Relaxed structures: MgPdAu6

Biaxial strain was applied to MgPdAu6 in the (001) plane. Positive strain is tensile. The atoms and the rest of the lattice relaxed, so that the only stress is the imposed one.

MgPdAu6 (I4/mmm), relaxed in TPSS (VASP):
{"group": "I4/mmm", "cell": {"a": 4.053, "c": 16.59}, "sites": [["Au", "4e", 0, 0, 0.2526], ["Au", "8g", 0, 0.5, 0.1212], ["Mg", "2a", 0, 0, 0], ["Pd", "2b", 0, 0, 0.5]]}

MgPdAu6 (I4/mmm), -0.8% biaxial strain in the (001) plane, relaxed in r2SCAN (VASP):
{"group": "I4/mmm", "cell": {"a": 4.011, "c": 16.911}, "sites": [["Au", "4e", 0, 0, 0.2542], ["Au", "8g", 0, 0.5, 0.1197], ["Mg", "2a", 0, 0, 0], ["Pd", "2b", 0, 0, 0.5]]}

MgPdAu6 (I4/mmm), -0.8% biaxial strain in the (001) plane, relaxed in PBEsol (VASP):
{"group": "I4/mmm", "cell": {"a": 3.967, "c": 16.779}, "sites": [["Au", "4e", 0, 0, 0.2535], ["Au", "8g", 0, 0.5, 0.1208], ["Mg", "2a", 0, 0, 0], ["Pd", "2b", 0, 0, 0.5]]}

MgPdAu6 (I4/mmm), -1.6% biaxial strain in the (001) plane, relaxed in r2SCAN (VASP):
{"group": "I4/mmm", "cell": {"a": 3.978, "c": 17.137}, "sites": [["Au", "4e", 0, 0, 0.2547], ["Au", "8g", 0, 0.5, 0.1194], ["Mg", "2a", 0, 0, 0], ["Pd", "2b", 0, 0, 0.5]]}

MgPdAu6 (I4/mmm), -1.6% biaxial strain in the (001) plane, relaxed in PBEsol (VASP):
{"group": "I4/mmm", "cell": {"a": 3.935, "c": 16.979}, "sites": [["Au", "4e", 0, 0, 0.2538], ["Au", "8g", 0, 0.5, 0.1206], ["Mg", "2a", 0, 0, 0], ["Pd", "2b", 0, 0, 0.5]]}

MgPdAu6 (I4/mmm), -2.4% biaxial strain in the (001) plane, relaxed in r2SCAN (VASP) (doubtful: two programs disagree under PBEsol):
{"group": "I4/mmm", "cell": {"a": 3.946, "c": 17.352}, "sites": [["Au", "4e", 0, 0, 0.2551], ["Au", "8g", 0, 0.5, 0.1191], ["Mg", "2a", 0, 0, 0], ["Pd", "2b", 0, 0, 0.5]]}

MgPdAu6 (I4/mmm), -2.4% biaxial strain in the (001) plane, relaxed in PBEsol (VASP) (doubtful: two programs disagree under PBEsol):
{"group": "I4/mmm", "cell": {"a": 3.903, "c": 17.175}, "sites": [["Au", "4e", 0, 0, 0.2541], ["Au", "8g", 0, 0.5, 0.1204], ["Mg", "2a", 0, 0, 0], ["Pd", "2b", 0, 0, 0.5]]}

MgPdAu6 (I4/mmm), -2.4% biaxial strain in the (001) plane, relaxed in TPSS (VASP):
{"group": "I4/mmm", "cell": {"a": 3.955, "c": 17.196}, "sites": [["Au", "4e", 0, 0, 0.2531], ["Au", "8g", 0, 0.5, 0.1207], ["Mg", "2a", 0, 0, 0], ["Pd", "2b", 0, 0, 0.5]]}

MgPdAu6 (I4/mmm), -2.4% biaxial strain in the (001) plane, other dimensions held, relaxed in r2SCAN (VASP):
{"group": "I4/mmm", "cell": {"a": 3.946, "c": 16.697}, "sites": [["Au", "4e", 0, 0, 0.2534], ["Au", "8g", 0, 0.5, 0.1198], ["Mg", "2a", 0, 0, 0], ["Pd", "2b", 0, 0, 0.5]]}

MgPdAu6 (I4/mmm), -2.4% biaxial strain in the (001) plane, other dimensions held, relaxed in PBEsol (VASP):
{"group": "I4/mmm", "cell": {"a": 3.903, "c": 16.577}, "sites": [["Au", "4e", 0, 0, 0.253], ["Au", "8g", 0, 0.5, 0.1206], ["Mg", "2a", 0, 0, 0], ["Pd", "2b", 0, 0, 0.5]]}
